Relaxed structures: Pm-3m PrB6(111) on Fd-3m Fe3O4(111)

1 cell of PrB6(111) on 1 of Fe3O4(111), with [1-10] along [10-1]; the film is strained by +0.7% and +0.7% in the plane and −0.5% along its normal. The learned potential PET-MAD placed the film on the substrate, for up to three pairs of terminations. DFT then relaxed up to 6 Å on each side of the interface, with the rest of the substrate held and the rest of the film rigid, and the same atoms of each slab alone.

The interface (30 B, 18 Fe, 24 O and 5 Pr atoms), relaxed in r2SCAN+rVV10:
77
Lattice="5.8903 0 0 -2.9452 5.1012 0 0 0 38.4" pbc="T T F"
Fe 0 3.401 6.532
O 0 1.636 7.156
O 2.945 1.7 7.201
O -1.528 4.283 7.156
O 1.528 4.283 7.156
Fe 1.473 0.85 8.335
Fe 4.418 0.85 8.335
Fe 2.945 3.401 8.335
O 0 0 9.47
O 2.945 0.064 9.515
O 1.528 2.518 9.515
O 4.362 2.518 9.515
Fe 0 3.401 10.139
Fe 2.945 1.7 10.74
Fe 0 0 11.341
O 1.528 0.882 11.965
O 4.362 0.882 11.965
O 2.945 3.337 11.965
O 0 3.401 12.011
Fe 2.945 0 13.145
Fe -1.473 2.551 13.145
Fe 1.473 2.551 13.145
O 2.945 1.7 14.279
O 0 1.765 14.325
O -1.417 4.219 14.325
O 1.417 4.219 14.325
Fe -2.945 5.1 14.947
Fe -0.002 3.405 15.486
Fe 2.945 1.699 16.17
O -0.002 0.004 16.807
O -1.407 2.595 16.762
O 1.405 2.593 16.76
O -0.002 5.019 16.762
Fe -0.001 1.72 17.936
Fe -1.46 4.246 17.993
Fe 1.459 4.247 17.975
O 1.383 0.811 19.044
O 4.509 0.805 19.048
O 2.94 3.484 19.033
O -0.001 3.402 19.178
Fe 2.944 1.706 19.793
Fe -0.002 0.019 20.316
B 2.11 1.235 21.608
B 3.77 1.236 21.61
B 2.937 2.67 21.601
Pr -0.012 3.428 21.577
B 0.882 0.518 22.397
B 5 0.522 22.398
B 2.941 4.092 22.39
B -0.004 1.023 23.822
B -2.072 4.599 23.82
B 2.06 4.602 23.82
Pr 2.943 1.707 24.286
B -0.004 2.397 24.754
B -0.883 3.912 24.754
B 0.869 3.917 24.753
B -0.886 2.896 26.189
B 0.875 2.906 26.19
B -0.01 4.429 26.188
Pr 5.882 0.01 26.638
B 2.928 0.697 27.146
B 2.063 2.227 27.146
B 3.82 2.209 27.147
B 2.051 1.207 28.588
B 3.816 1.199 28.589
B 2.939 2.731 28.587
Pr -0.006 3.405 28.995
B 0.859 0.516 29.556
B 5.01 0.511 29.558
B 2.94 4.109 29.555
B -0.008 1.006 31.041
B -2.087 4.614 31.036
B 2.075 4.613 31.037
Pr 2.928 1.708 31.352
B -0.006 2.479 31.757
B -0.814 3.877 31.754
B 0.803 3.875 31.759

The strained slab of Pm-3m PrB6(111) alone (30 B and 5 Pr atoms), relaxed in r2SCAN+rVV10:
35
Lattice="5.8903 0 0 -2.9452 5.1012 0 0 0 24" pbc="T T F"
B 2.146 1.234 6.92
B 3.767 1.237 6.916
B 2.955 2.64 6.92
Pr 0.001 3.409 7.402
B 0.884 0.509 7.68
B 5.029 0.508 7.673
B 2.953 4.096 7.68
B 0.008 1.024 9.135
B -2.058 4.597 9.136
B 2.069 4.601 9.135
Pr 2.948 1.709 9.691
B 0.004 2.384 10.103
B -0.882 3.917 10.102
B 0.889 3.925 10.103
B -0.879 2.895 11.536
B 0.885 2.906 11.535
B -0.002 4.431 11.536
Pr -0.001 0.01 11.982
B 2.936 0.697 12.49
B 2.071 2.227 12.49
B 3.827 2.209 12.491
B 2.059 1.208 13.932
B 3.824 1.199 13.933
B 2.947 2.731 13.931
Pr 0.001 3.405 14.34
B 0.867 0.516 14.9
B 5.018 0.512 14.902
B 2.948 4.109 14.899
B -0.001 1.006 16.385
B -2.079 4.614 16.38
B 2.083 4.613 16.381
Pr 2.936 1.708 16.696
B 0.001 2.48 17.101
B -0.806 3.877 17.098
B 0.811 3.876 17.103
